Relaxed structures: Ia-3 Sc2O3(110) on F-43m BeTe(110)

2 cells of Sc2O3(110) on 6 of BeTe(110), with [001] along [1-1-1]; the film is strained by −0.7% and −0.7% in the plane and +0.7% along its normal. The learned potential PET-MAD placed the film on the substrate, for up to three pairs of terminations. DFT then relaxed up to 6 Å on each side of the interface, with the rest of the substrate held and the rest of the film rigid, and the same atoms of each slab alone.

The interface (60 Be, 144 O, 96 Sc and 60 Te atoms), relaxed in r2SCAN+rVV10:
360
Lattice="7.983 5.6448 0 -7.983 11.2897 0 0 0 53.76" pbc="T T F"
Te 0.005 1.301 6.783
Te -3.986 6.946 6.783
Te 0.005 6.946 6.783
Te 3.997 6.946 6.783
Te -3.986 12.591 6.783
Te 0.005 12.591 6.783
Be 2.001 2.413 7.424
Be -1.991 8.058 7.424
Be 2.001 8.058 7.424
Be 5.992 8.058 7.424
Be -1.991 13.702 7.424
Be 2.001 13.702 7.424
Be 0.002 0.013 8.864
Te -1.993 4.237 8.947
Te 1.998 4.237 8.947
Te 5.99 4.237 8.947
Be -3.989 5.658 8.864
Be 0.002 5.658 8.864
Be 3.994 5.658 8.864
Te -5.985 9.882 8.947
Te -1.993 9.882 8.947
Te 1.998 9.882 8.947
Be -3.989 11.303 8.864
Be 0.002 11.303 8.864
Te 0.002 1.399 10.911
Be 1.998 2.812 10.938
Te -3.99 7.044 10.911
Te 0.002 7.044 10.911
Te 3.993 7.044 10.911
Be -1.994 8.457 10.938
Be 1.998 8.457 10.938
Be 5.989 8.457 10.938
Te -3.99 12.689 10.911
Te 0.002 12.689 10.911
Be -1.994 14.102 10.938
Be 1.998 14.102 10.938
Be 0 0 12.908
Te -1.996 4.234 12.908
Te 1.996 4.234 12.908
Te 5.987 4.234 12.908
Be -3.992 5.645 12.908
Be 0 5.645 12.908
Be 3.991 5.645 12.908
Te -5.987 9.879 12.908
Te -1.996 9.879 12.908
Te 1.996 9.879 12.908
Be -3.992 11.29 12.908
Be 0 11.29 12.908
Te 0 1.411 14.903
Be -1.996 2.822 14.903
Be 1.996 2.822 14.903
Te -3.991 7.056 14.903
Te 0 7.056 14.903
Te 3.991 7.056 14.903
Be -5.987 8.467 14.903
Be -1.996 8.467 14.903
Be 1.996 8.467 14.903
Te -3.992 12.701 14.903
Te 0 12.701 14.903
Be -1.996 14.112 14.903
Be 0 0 16.899
Te -1.996 4.234 16.899
Te 1.996 4.234 16.899
Te 5.987 4.234 16.899
Be -3.992 5.645 16.899
Be 0 5.645 16.899
Be 3.991 5.645 16.899
Te -5.987 9.879 16.899
Te -1.996 9.879 16.899
Te 1.996 9.879 16.899
Be -3.992 11.29 16.899
Be 0 11.29 16.899
Te 0 1.411 18.895
Be -1.996 2.822 18.895
Be 1.996 2.822 18.895
Te -3.991 7.056 18.895
Te 0 7.056 18.895
Te 3.991 7.056 18.895
Be -5.987 8.467 18.895
Be -1.996 8.467 18.895
Be 1.996 8.467 18.895
Te -3.992 12.701 18.895
Te 0 12.701 18.895
Be -1.996 14.112 18.895
Be 0.005 5.614 20.839
Be 4.007 5.608 20.834
Te -2.001 4.241 20.862
Te 2.003 4.21 20.874
Be -4 5.665 20.935
Te -5.968 9.888 20.89
Te -2.021 9.886 20.876
Te 1.999 9.891 20.867
Be -0.007 11.284 20.88
Te -1.983 15.499 20.891
Be 0.005 16.915 20.86
Be -3.986 11.342 20.954
Be 2.09 2.745 22.845
Te -0.024 7.098 22.772
Te 4.021 7.08 22.784
Be -2.075 8.416 22.818
Be 2.005 8.45 22.817
Te 0.011 1.416 22.863
Be -2.003 2.862 22.861
Be -5.929 8.464 22.86
Te 0.024 12.728 22.891
Be -2.048 14.075 22.896
Te -4.029 6.993 23.022
Te -3.965 12.638 23.028
Be 4.027 5.287 24.28
Be -0.038 5.359 24.343
Be -0.014 16.514 24.347
Be 0.068 10.883 24.389
Te 1.974 4.236 24.796
Te -1.937 9.741 24.839
Te -1.984 4.183 24.87
Te 1.978 9.611 24.902
Te -5.917 9.815 24.981
Te -2.017 15.406 25.003
Be 3.767 11.312 25.312
Be -3.838 10.972 25.749
O -4.335 6.211 26.725
O -3.613 11.371 27.171
Sc 0.601 8.202 27.43
O 0.541 1.739 27.489
O 3.226 3.102 27.542
O 4.501 8.52 27.461
Sc -7.509 10.981 27.505
O 0.845 6.202 27.632
Sc -5.525 7.819 27.583
O 0.574 10.338 27.627
Sc -1.517 2.147 27.65
Sc 2.443 4.933 27.698
Sc -1.418 10.573 27.68
Sc -3.008 4.857 27.819
O 6.565 5.668 27.788
O -1.216 12.536 27.804
O 0.837 14.623 27.809
O -1.254 8.456 27.878
Sc -3.066 13.419 27.873
O -1.164 4.066 27.958
O -4.305 8.721 28.824
Sc 1.9 2.145 28.922
O 3.659 5.905 28.919
O 1.713 8.426 29.098
Sc 1.824 10.541 29.138
O -6.261 11.273 29.061
Sc -0.241 5.245 29.218
O -2.107 6.168 29.225
Sc 3.776 7.981 29.247
Sc -0.247 13.602 29.203
O -2.06 14.623 29.239
Sc -4.253 10.781 29.253
O 1.741 12.583 29.256
O 1.596 4.18 29.363
Sc 5.614 5.355 29.545
Sc -2.346 8.166 29.526
O 3.824 10.135 29.508
O 5.772 7.486 29.604
O -2.242 10.334 29.552
O -4.054 12.803 29.562
Sc 2.618 5.365 30.808
Sc -5.367 8.172 30.776
O 0.994 1.864 30.853
O -1.223 4.179 30.888
O 0.94 10.33 30.897
O -1.208 12.616 30.881
O 0.658 14.593 30.922
Sc -2.927 5.356 31.022
O 0.635 6.164 30.963
Sc -6.933 11.003 31.035
Sc -2.923 13.807 31.032
O 7.001 5.62 31.132
Sc 1.043 8.145 31.068
O -1.004 8.462 31.131
O -4.912 10.184 31.148
O 4.475 4.544 31.189
O -3.511 7.39 31.184
O 3.051 7.365 31.197
Sc -1.067 2.15 31.278
Sc -1.122 10.608 31.296
O 3.761 10.192 32.443
O -4.223 13.014 32.443
O 1.999 4.423 32.518
Sc -0.085 4.958 32.514
O 1.999 12.89 32.518
Sc -0.085 13.425 32.514
O 5.43 7.23 32.694
O -2.553 10.053 32.694
Sc 1.764 2.329 32.764
Sc 5.755 5.151 32.765
O -1.899 5.896 32.839
Sc -2.228 7.974 32.765
Sc 1.764 10.796 32.764
O -1.899 14.363 32.839
Sc 3.616 8.17 33.016
O 1.531 8.702 33.011
Sc -4.367 10.993 33.016
O -6.452 11.525 33.011
O -0.23 2.936 33.087
O -0.23 11.403 33.087
Sc -3.366 5.35 34.263
Sc -3.366 13.818 34.263
O 4.528 4.666 34.419
O 0.479 5.743 34.364
O 7.026 5.754 34.353
O -3.455 7.488 34.419
O -0.957 8.576 34.353
O 0.479 14.21 34.364
Sc 2.475 4.949 34.517
Sc 6.475 7.774 34.516
Sc -1.508 10.597 34.516
Sc 2.475 13.416 34.517
O 2.895 6.981 34.613
O -5.088 9.803 34.613
O 2.557 2.806 34.669
O 4.751 8.969 34.678
O 2.557 11.273 34.669
O -3.232 11.791 34.678
Sc 0.909 7.775 34.769
Sc -7.074 10.597 34.769
O -0.325 3.068 35.945
O -0.325 11.535 35.945
Sc 5.892 4.951 36.016
O -2.281 5.633 36.02
Sc -2.091 7.773 36.016
O -2.281 14.101 36.02
O 1.912 8.974 36.196
O -6.071 11.796 36.196
Sc -0.231 5.154 36.267
O 5.611 6.975 36.341
Sc 3.762 7.976 36.268
O -2.372 9.797 36.341
Sc -4.221 10.798 36.268
Sc -0.231 13.621 36.267
Sc 1.629 2.532 36.519
O 1.821 4.672 36.514
Sc 1.629 10.999 36.519
O 1.821 13.139 36.514
O -0.136 7.237 36.591
O -0.136 15.705 36.591
Sc -1.369 2.529 37.766
Sc -1.369 10.996 37.766
O 4.964 4.677 37.866
O 2.769 6.979 37.856
O -3.019 7.5 37.866
O 4.626 8.97 37.923
O -5.214 9.802 37.856
O -3.357 11.792 37.923
Sc -2.936 5.355 38.02
Sc 1.049 8.174 38.019
Sc -6.934 10.997 38.019
Sc -2.936 13.822 38.02
O 2.993 2.817 38.116
O 2.993 11.284 38.116
O 0.497 1.729 38.181
O -0.94 4.561 38.172
O 0.497 10.196 38.181
O -0.94 13.028 38.172
Sc 2.904 4.953 38.271
Sc -5.079 7.775 38.271
O -0.231 7.37 39.448
O -0.231 15.837 39.448
O 5.991 7.246 39.523
Sc 3.906 7.78 39.519
O -1.992 10.068 39.523
Sc -4.077 10.603 39.519
O 1.439 4.408 39.699
O 1.439 12.875 39.699
Sc 1.764 2.329 39.771
Sc 5.756 5.151 39.77
Sc -2.227 7.974 39.77
O 2.093 8.718 39.844
Sc 1.764 10.796 39.771
O -5.89 11.541 39.844
Sc -0.375 5.348 40.021
O -2.461 5.88 40.017
Sc -0.375 13.815 40.021
O -2.461 14.347 40.017
O 3.762 5.758 40.092
O -4.221 8.581 40.092
Sc 0.625 8.173 41.268
Sc -7.358 10.995 41.268
O 0.537 1.843 41.424
O 3.035 2.931 41.359
O 4.471 8.566 41.369
O 0.537 10.31 41.424
O -3.512 11.388 41.369
O 3.035 11.399 41.359
Sc 2.483 4.952 41.522
Sc 6.466 7.771 41.522
Sc -1.517 10.594 41.522
Sc 2.483 13.419 41.522
O -1.096 4.158 41.619
O -1.096 12.626 41.619
O 6.548 5.628 41.675
O 0.76 6.147 41.683
O -1.435 8.45 41.675
O 0.76 14.614 41.683
Sc -3.082 4.953 41.774
Sc -3.082 13.42 41.774
O 3.672 5.871 42.929
O -4.311 8.694 42.929
Sc 1.903 2.116 43
O 1.714 8.45 43.003
Sc 1.903 10.583 43
O -6.269 11.273 43.003
Sc -0.241 5.155 43.243
O -2.086 6.152 43.201
Sc 3.763 7.973 43.228
Sc -4.22 10.796 43.228
Sc -0.241 13.623 43.243
O -2.086 14.619 43.201
O 1.609 4.136 43.318
O 1.609 12.604 43.318
Sc 5.602 5.362 43.468
O 5.798 7.497 43.527
Sc -2.381 8.184 43.468
O -2.185 10.32 43.527
O 3.866 10.058 43.602
O -4.117 12.88 43.602
O 0.92 1.834 44.818
Sc 2.57 5.31 44.761
Sc -5.413 8.132 44.761
O 0.92 10.301 44.818
O -1.237 4.143 44.871
O 0.632 6.149 44.852
O -1.237 12.61 44.871
O 0.632 14.616 44.852
Sc 1.038 8.159 45.017
Sc -6.945 10.981 45.017
Sc -2.929 5.339 45.092
O 6.951 5.654 45.12
O 3.043 7.369 45.094
O -1.032 8.477 45.12
O -4.94 10.191 45.094
Sc -2.929 13.807 45.092
O 4.483 4.537 45.168
O -3.5 7.359 45.168
Sc -1.162 2.132 45.413
Sc -1.162 10.599 45.413
O 1.959 4.378 46.434
Sc -0.088 4.866 46.423
O 3.786 10.177 46.447
O 1.959 12.845 46.434
O -4.197 13 46.447
Sc -0.088 13.333 46.423
Sc 1.711 2.33 46.594
Sc 5.725 5.126 46.576
Sc -2.258 7.948 46.576
Sc 1.711 10.798 46.594
O -1.653 6.086 46.81
O 5.297 7.12 46.794
Sc 3.585 8.264 46.765
O -2.686 9.943 46.794
Sc -4.398 11.087 46.765
O -1.653 14.553 46.81
O 1.615 8.681 46.933
O -6.368 11.504 46.933
O -0.172 2.936 47.014
O -0.172 11.403 47.014

The strained slab of Ia-3 Sc2O3(110) alone (144 O and 96 Sc atoms), relaxed in r2SCAN+rVV10:
240
Lattice="7.983 5.6448 0 -7.983 11.2897 0 0 0 33.6" pbc="T T F"
O 3.212 3.084 6.999
O 4.5 8.473 7.012
O -3.483 11.295 7.013
O 3.212 11.551 6.999
O 0.526 1.728 7.081
Sc 0.465 8.161 7.115
O 0.526 10.195 7.082
Sc -7.518 10.983 7.115
O 0.871 6.157 7.168
O 0.871 14.624 7.168
Sc 2.457 4.9 7.297
O 6.543 5.629 7.33
Sc 6.447 7.779 7.297
O -1.44 8.451 7.33
Sc -1.536 10.601 7.297
Sc 2.457 13.367 7.297
O -1.186 4.088 7.379
O -1.186 12.555 7.38
Sc -3.123 4.824 7.466
Sc -3.123 13.291 7.466
Sc 1.889 2.118 8.523
O 3.659 5.864 8.511
O -4.324 8.687 8.511
Sc 1.889 10.585 8.523
O 1.693 8.42 8.664
O -6.29 11.243 8.664
Sc -0.269 5.172 8.764
O -2.095 6.141 8.817
Sc 3.749 7.945 8.835
Sc -4.234 10.767 8.835
Sc -0.269 13.639 8.764
O -2.095 14.608 8.817
O 1.602 4.147 8.929
O 1.602 12.615 8.929
Sc 5.61 5.318 9.132
Sc -2.373 8.14 9.132
O 5.771 7.47 9.188
O 3.86 10.008 9.185
O -2.212 10.292 9.188
O -4.124 12.83 9.185
O 0.989 1.863 10.438
O -1.203 4.153 10.45
Sc 2.607 5.357 10.397
Sc -5.377 8.179 10.397
O 0.989 10.33 10.438
O -1.203 12.62 10.45
O 0.637 6.148 10.514
O 0.637 14.615 10.514
Sc -2.921 5.335 10.621
Sc 1.057 8.169 10.642
Sc -6.926 10.991 10.642
Sc -2.921 13.802 10.621
O 6.996 5.617 10.711
O -0.987 8.44 10.711
O 4.478 4.544 10.782
O 3.054 7.348 10.778
O -3.505 7.366 10.782
O -4.928 10.171 10.778
Sc -1.065 2.134 10.875
Sc -1.065 10.601 10.875
O 3.768 10.187 12.029
O -4.215 13.01 12.029
O 2.007 4.418 12.104
Sc -0.078 4.953 12.1
O 2.007 12.886 12.104
Sc -0.078 13.42 12.1
O 5.438 7.226 12.28
O -2.545 10.048 12.28
Sc 1.772 2.324 12.35
Sc 5.763 5.147 12.351
O -1.891 5.891 12.425
Sc -2.22 7.969 12.351
Sc 1.772 10.792 12.35
O -1.891 14.358 12.425
Sc 3.624 8.166 12.602
O 1.538 8.698 12.597
Sc -4.359 10.988 12.602
O -6.445 11.52 12.597
O -0.223 2.931 12.673
O -0.223 11.398 12.673
Sc -3.359 5.346 13.849
Sc -3.359 13.813 13.849
O 0.487 5.738 13.95
O 7.034 5.749 13.939
O -0.949 8.572 13.939
O 0.487 14.206 13.95
O 4.536 4.661 14.005
O -3.447 7.483 14.005
Sc -1.501 2.125 14.102
Sc 2.482 4.944 14.103
Sc -1.501 10.592 14.102
Sc 2.482 13.412 14.103
O 2.903 6.976 14.199
O -5.08 9.798 14.199
O 2.564 2.801 14.255
O 4.759 8.964 14.264
O 2.564 11.268 14.255
O -3.224 11.787 14.264
Sc 0.917 7.77 14.355
Sc -7.066 10.593 14.355
O -0.318 3.063 15.531
O -0.318 11.531 15.531
Sc 5.899 4.946 15.602
O -2.274 5.629 15.606
Sc -2.084 7.768 15.602
O -2.274 14.096 15.606
O 1.919 8.969 15.782
O -6.064 11.792 15.782
Sc -0.223 5.149 15.854
O 5.618 6.97 15.927
Sc 3.77 7.971 15.854
O -2.365 9.792 15.927
Sc -4.213 10.793 15.854
Sc -0.223 13.616 15.854
Sc 1.636 2.527 16.105
O 1.828 4.667 16.1
Sc 1.636 10.994 16.105
O 1.828 13.134 16.1
O -0.129 7.233 16.177
O -0.129 15.7 16.177
Sc -1.361 2.524 17.352
O 2.777 6.975 17.442
O -5.206 9.797 17.442
Sc -1.361 10.991 17.352
O 4.971 4.673 17.452
O -3.012 7.495 17.452
O 4.634 8.965 17.509
O -3.349 11.787 17.509
Sc -2.929 5.351 17.606
Sc 1.057 8.17 17.605
Sc -6.926 10.992 17.605
Sc -2.929 13.818 17.606
O 3.001 2.813 17.702
O 3.001 11.28 17.702
O 0.504 1.724 17.767
O -0.933 4.557 17.758
O 0.504 10.191 17.767
O -0.933 13.024 17.758
Sc 2.911 4.948 17.857
Sc -5.072 7.771 17.857
O -0.224 7.365 19.034
O -0.224 15.832 19.034
O 5.998 7.241 19.11
Sc 3.914 7.775 19.105
O -1.985 10.063 19.11
Sc -4.069 10.598 19.105
O 1.446 4.403 19.285
O 1.446 12.87 19.285
Sc 1.771 2.324 19.357
Sc 5.763 5.147 19.356
Sc -2.22 7.969 19.356
O 2.1 8.714 19.43
Sc 1.771 10.791 19.357
O -5.883 11.536 19.43
Sc -0.368 5.343 19.608
O -2.453 5.875 19.603
Sc -0.368 13.811 19.608
O -2.453 14.342 19.603
O 3.769 5.753 19.678
O -4.214 8.576 19.678
O 3.042 2.927 20.945
Sc 0.632 8.168 20.854
Sc -7.351 10.991 20.854
O 3.042 11.394 20.945
O 0.544 1.839 21.011
O 4.478 8.561 20.955
O 0.544 10.306 21.011
O -3.505 11.383 20.955
Sc 2.491 4.947 21.108
Sc -5.492 7.77 21.108
Sc 6.474 7.767 21.108
Sc -1.509 10.589 21.108
O -1.089 4.154 21.205
O -1.089 12.621 21.205
O 6.556 5.623 21.261
O 0.767 6.142 21.269
O -1.427 8.446 21.261
O 0.767 14.609 21.269
Sc -3.075 4.948 21.36
Sc -3.075 13.415 21.36
O 3.68 5.867 22.515
O -4.303 8.689 22.515
Sc 1.91 2.111 22.586
O 1.721 8.446 22.589
Sc 1.91 10.578 22.586
O -6.262 11.268 22.589
Sc -0.234 5.151 22.829
O -2.079 6.147 22.787
Sc 3.771 7.969 22.814
Sc -4.212 10.791 22.814
Sc -0.234 13.618 22.829
O -2.079 14.615 22.787
O 1.616 4.132 22.904
O 1.616 12.599 22.904
Sc 5.609 5.357 23.054
O 5.806 7.493 23.113
Sc -2.374 8.18 23.054
O -2.177 10.315 23.113
O 3.873 10.053 23.188
O -4.11 12.875 23.188
Sc 2.577 5.305 24.347
Sc -5.406 8.128 24.347
O 0.927 1.83 24.404
O 0.639 6.144 24.438
O 0.927 10.297 24.404
O 0.639 14.612 24.438
O -1.229 4.138 24.457
O -1.229 12.605 24.457
Sc 1.046 8.154 24.604
Sc -6.937 10.977 24.604
Sc -2.921 5.335 24.678
O 6.959 5.649 24.706
O 3.051 7.364 24.68
O -1.024 8.472 24.706
O -4.932 10.186 24.68
Sc -2.921 13.802 24.678
O 4.491 4.532 24.754
O -3.492 7.355 24.754
Sc -1.154 2.127 24.999
Sc -1.154 10.594 24.999
O 1.966 4.373 26.02
Sc -0.081 4.861 26.009
O 3.794 10.172 26.033
O 1.966 12.84 26.02
O -4.189 12.995 26.033
Sc -0.081 13.328 26.009
Sc 1.718 2.326 26.18
Sc 5.732 5.121 26.162
Sc -2.251 7.943 26.162
Sc 1.718 10.793 26.18
O -1.645 6.081 26.396
O 5.305 7.115 26.38
Sc 3.593 8.259 26.351
O -2.678 9.938 26.38
Sc -4.39 11.082 26.351
O -1.645 14.548 26.396
O 1.622 8.677 26.519
O -6.361 11.499 26.519
O -0.165 2.931 26.6
O -0.165 11.398 26.6

The interface (60 Be, 144 O, 96 Sc and 60 Te atoms), relaxed in r2SCAN+rVV10:
360
Lattice="7.983 5.6448 0 -7.983 11.2897 0 0 0 53.76" pbc="T T F"
Te 0.005 1.301 6.831
Te -3.986 6.946 6.831
Te 0.005 6.946 6.831
Te 3.997 6.946 6.831
Te -3.986 12.591 6.831
Te 0.005 12.591 6.831
Be 2.001 2.413 7.472
Be -1.991 8.058 7.472
Be 2.001 8.058 7.472
Be 5.992 8.058 7.472
Be -1.991 13.702 7.472
Be 2.001 13.702 7.472
Be 0.002 0.013 8.912
Be -3.989 5.658 8.912
Be 0.002 5.658 8.912
Be 3.994 5.658 8.912
Be -3.989 11.303 8.912
Be 0.002 11.303 8.912
Te -1.993 4.237 8.995
Te 1.998 4.237 8.995
Te 5.99 4.237 8.995
Te -5.985 9.882 8.995
Te -1.993 9.882 8.995
Te 1.998 9.882 8.995
Te 0.002 1.399 10.959
Be 1.998 2.812 10.986
Te -3.99 7.044 10.959
Te 0.002 7.044 10.959
Te 3.993 7.044 10.959
Be -1.994 8.457 10.986
Be 1.998 8.457 10.986
Be 5.989 8.457 10.986
Te -3.99 12.689 10.959
Te 0.002 12.689 10.959
Be -1.994 14.102 10.986
Be 1.998 14.102 10.986
Be 0 0 12.956
Te -1.996 4.234 12.956
Te 1.996 4.234 12.956
Te 5.987 4.234 12.956
Be -3.992 5.645 12.956
Be 0 5.645 12.956
Be 3.991 5.645 12.956
Te -5.987 9.879 12.956
Te -1.996 9.879 12.956
Te 1.996 9.879 12.956
Be -3.992 11.29 12.956
Be 0 11.29 12.956
Te 0 1.411 14.951
Be -1.996 2.822 14.951
Be 1.996 2.822 14.951
Te -3.991 7.056 14.951
Te 0 7.056 14.951
Te 3.991 7.056 14.951
Be -5.987 8.467 14.951
Be -1.996 8.467 14.951
Be 1.996 8.467 14.951
Te -3.992 12.701 14.951
Te 0 12.701 14.951
Be -1.996 14.112 14.951
Be 0 0 16.947
Te -1.996 4.234 16.947
Te 1.996 4.234 16.947
Te 5.987 4.234 16.947
Be -3.992 5.645 16.947
Be 0 5.645 16.947
Be 3.991 5.645 16.947
Te -5.987 9.879 16.947
Te -1.996 9.879 16.947
Te 1.996 9.879 16.947
Be -3.992 11.29 16.947
Be 0 11.29 16.947
Te 0 1.411 18.943
Be -1.996 2.822 18.943
Be 1.996 2.822 18.943
Te -3.991 7.056 18.943
Te 0 7.056 18.943
Te 3.991 7.056 18.943
Be -5.987 8.467 18.943
Be -1.996 8.467 18.943
Be 1.996 8.467 18.943
Te -3.992 12.701 18.943
Te 0 12.701 18.943
Be -1.996 14.112 18.943
Te -1.989 4.231 20.886
Te 2.007 4.211 20.948
Be 0.009 5.613 20.876
Be 4.005 5.622 20.901
Te -5.994 9.87 20.942
Te -2.024 9.877 20.925
Te 2.009 9.904 20.91
Be -4.005 11.297 20.936
Be -0.018 11.274 20.914
Te -1.973 15.517 20.942
Be 0.02 0.021 21.005
Be -3.982 5.663 20.967
Be -1.907 2.798 22.845
Te 0.013 7.146 22.767
Te 4.034 7.093 22.855
Be -2.069 8.427 22.899
Be 2.027 8.479 22.87
Te -0.018 12.664 22.946
Be 2 14.055 22.899
Be 1.981 2.816 22.98
Te -4.03 6.991 23.021
Te -3.983 12.722 22.97
Be -1.982 14.141 22.967
Te 0.037 1.379 23.078
Be 0.055 5.41 24.291
Be 4.031 5.296 24.362
Be -0.022 10.779 24.412
Be -3.967 10.9 24.508
Te -1.898 4.267 24.714
Te -5.997 9.743 24.946
Te 1.984 4.281 25.021
Te -2.028 9.664 24.993
Te 1.978 9.651 24.99
Te -1.95 15.498 25.007
Be 3.936 11.154 25.223
Be 0.049 0.185 25.447
O -4.012 5.984 26.651
O 0.295 0.78 26.834
O -2.381 11.647 27.386
O 3.678 2.853 27.492
Sc 3.884 4.885 27.539
Sc -3.939 7.867 27.463
O 5.653 8.762 27.452
O 3.458 6.901 27.646
Sc -2.194 5.165 27.655
Sc 1.707 7.994 27.724
O 0.085 9.15 27.727
Sc -6.197 10.8 27.744
Sc -2.292 13.633 27.695
Sc -0.458 2.594 27.819
O -4.465 9.789 27.825
O -0.267 4.654 27.916
O -0.287 13.128 27.949
O -2.188 7.26 28.047
Sc -0.531 11.053 27.964
O 5.731 4.497 28.075
Sc 4.566 8.097 28.958
O -5.008 7.399 29.129
Sc -3.402 11.037 29.062
O 0.708 15.52 29.123
O 0.757 6.979 29.183
O 2.613 8.974 29.215
O 2.891 4.692 29.272
Sc -0.946 8.221 29.304
O -5.43 11.816 29.272
Sc 2.999 2.559 29.361
Sc 6.908 5.289 29.431
O 6.511 7.287 29.408
O 0.931 2.806 29.453
O -3.06 4.673 29.451
Sc 2.966 11.008 29.496
O 0.956 11.303 29.531
Sc 0.825 4.932 29.59
O -1.566 10.242 29.552
O -3.004 13.058 29.572
Sc 0.834 13.402 29.557
O 5.696 4.557 30.839
O -2.266 7.394 30.809
O 3.965 7.249 30.851
Sc 1.876 7.773 30.871
O -4.04 10.08 30.873
Sc -6.112 10.604 30.886
O -0.636 4.393 31.033
O -0.603 12.902 31.045
Sc -0.268 2.321 31.096
Sc -4.237 8.019 31.096
Sc -0.285 10.814 31.136
O 0.048 0.238 31.205
Sc 3.685 5.166 31.152
O 0.069 8.733 31.178
Sc -2.41 5.372 31.349
O 3.473 3.094 31.394
O 1.693 5.784 31.443
O 3.463 11.553 31.374
Sc -2.432 13.816 31.386
O 1.724 14.235 31.381
Sc 6.566 5.36 32.603
Sc -1.417 8.183 32.603
O 0.99 2.943 32.693
O 2.429 8.574 32.703
O -5.554 11.396 32.703
O 0.99 11.41 32.693
O 6.477 7.5 32.76
O -1.506 10.323 32.76
Sc 0.437 4.963 32.856
Sc 4.423 7.781 32.857
Sc -3.56 10.603 32.857
Sc 0.437 13.43 32.856
O 4.506 5.634 33.008
O -1.285 6.157 33.018
O -3.477 8.456 33.008
O 4.839 9.812 32.953
O -3.144 12.634 32.953
O -1.285 14.625 33.018
Sc 2.856 2.141 33.107
Sc 2.856 10.608 33.107
O 1.622 5.902 34.285
O 1.622 14.369 34.285
Sc -0.144 2.138 34.356
O 7.648 5.639 34.36
O -0.335 8.462 34.36
Sc -0.144 10.605 34.356
O 3.858 3.34 34.536
O -4.125 6.162 34.536
Sc -2.273 5.163 34.608
Sc 1.718 7.985 34.606
Sc -6.265 10.807 34.606
Sc -2.273 13.63 34.608
O -0.424 4.16 34.681
O -0.424 12.628 34.681
O 1.811 1.6 34.929
Sc 3.576 5.363 34.858
O 3.77 7.507 34.853
Sc -4.407 8.186 34.858
O 1.811 10.067 34.929
O -4.213 10.329 34.853
Sc 0.58 5.362 36.105
Sc 0.58 13.829 36.105
O -1.073 1.867 36.206
O 4.718 9.81 36.195
O -1.073 10.335 36.206
O -3.265 12.633 36.195
O -1.407 6.158 36.261
O -1.407 14.625 36.261
Sc 2.997 2.536 36.358
Sc 6.994 5.366 36.359
Sc -0.989 8.188 36.359
Sc 2.997 11.004 36.358
O 2.445 4.56 36.52
O 4.938 5.647 36.455
O 1.004 7.397 36.511
O -3.045 8.469 36.455
O -6.979 10.219 36.511
O 2.445 13.027 36.52
Sc 4.851 7.784 36.611
Sc -3.132 10.607 36.611
O 1.718 1.734 37.787
O 1.718 10.201 37.787
O -0.049 4.433 37.862
Sc -2.13 4.967 37.858
O -0.049 12.901 37.862
Sc -2.13 13.435 37.858
O 3.387 7.239 38.038
O -4.596 10.061 38.038
Sc -0.28 2.34 38.11
Sc 3.711 5.161 38.11
Sc -4.272 7.983 38.11
Sc -0.28 10.807 38.11
O 4.039 3.085 38.183
O -3.944 5.907 38.183
O 7.473 5.89 38.356
Sc 1.572 8.181 38.361
O 5.707 8.591 38.433
O -0.51 8.713 38.356
Sc -6.411 11.003 38.361
O -2.276 11.413 38.433
Sc 2.574 2.538 39.608
Sc 2.574 11.005 39.608
O -1.563 5.751 39.708
O 4.981 5.765 39.699
O -3.002 8.588 39.699
O -1.563 14.219 39.708
O 2.486 4.678 39.765
O 2.486 13.145 39.765
Sc 0.432 4.958 39.862
Sc 4.428 7.785 39.861
Sc -3.555 10.608 39.861
Sc 0.432 13.425 39.862
O 0.515 2.812 40.014
O 0.848 6.989 39.959
O 2.706 8.98 40.023
O 0.515 11.279 40.014
O -5.277 11.802 40.023
O 0.848 15.456 39.959
Sc 6.847 4.963 40.113
Sc -1.136 7.785 40.113
O 5.614 8.724 41.29
O -2.369 11.546 41.29
O 3.657 2.817 41.366
Sc 3.848 4.96 41.361
Sc -4.135 7.783 41.361
O 3.657 11.284 41.366
O -0.134 0.518 41.541
O -0.134 8.985 41.541
Sc -2.274 5.162 41.612
Sc 1.718 7.985 41.613
Sc -6.265 10.808 41.613
Sc -2.274 13.63 41.612
O 3.567 6.983 41.686
O -4.416 9.805 41.686
Sc -0.415 2.541 41.863
O 5.802 4.423 41.935
O -0.222 4.684 41.859
O -2.181 7.245 41.935
Sc -0.415 11.008 41.863
O -0.222 13.152 41.859
Sc 4.584 8.197 43.084
Sc -3.399 11.02 43.084
O 2.884 4.693 43.183
O 0.72 6.974 43.18
O -5.099 7.515 43.183
O 2.572 8.99 43.248
O -5.411 11.812 43.248
O 0.72 15.441 43.18
Sc 2.996 2.541 43.316
Sc 6.982 5.377 43.338
Sc -1.001 8.2 43.338
Sc 2.996 11.009 43.316
O 0.949 2.818 43.449
O 0.949 11.286 43.449
O -2.975 4.578 43.525
O 6.44 7.391 43.51
O -1.543 10.214 43.51
O -2.975 13.046 43.525
Sc 0.862 4.94 43.561
Sc 0.862 13.407 43.561
O 5.665 4.563 44.775
O 3.905 7.218 44.77
O -2.318 7.385 44.775
Sc 1.827 7.788 44.828
O -4.078 10.041 44.77
Sc -6.156 10.611 44.828
O -0.614 4.394 45.033
O -0.614 12.861 45.033
O 0.03 0.242 45.144
Sc 3.68 5.151 45.127
Sc -4.303 7.973 45.127
O 0.03 8.709 45.144
Sc -0.277 2.288 45.195
Sc -0.277 10.756 45.195
O 3.44 3.056 45.297
O 3.44 11.524 45.297
Sc -2.43 5.339 45.442
O 1.689 5.766 45.45
Sc -2.43 13.806 45.442
O 1.689 14.233 45.45
Sc 6.428 5.355 46.495
Sc -1.555 8.177 46.495
O 6.391 7.43 46.594
O 2.427 8.553 46.632
O -1.592 10.252 46.594
O -5.556 11.375 46.632
Sc 0.383 4.949 46.669
Sc 4.433 7.757 46.651
Sc -3.55 10.579 46.651
Sc 0.383 13.416 46.669
Sc 2.786 1.98 46.84
O 1.033 3.034 46.798
Sc 2.786 10.448 46.84
O 1.033 11.501 46.798
O 4.434 5.682 46.942
O -3.549 8.504 46.942
O 4.728 9.828 46.878
O -3.255 12.65 46.878
O -1.082 6.26 46.962
O -1.082 14.727 46.962
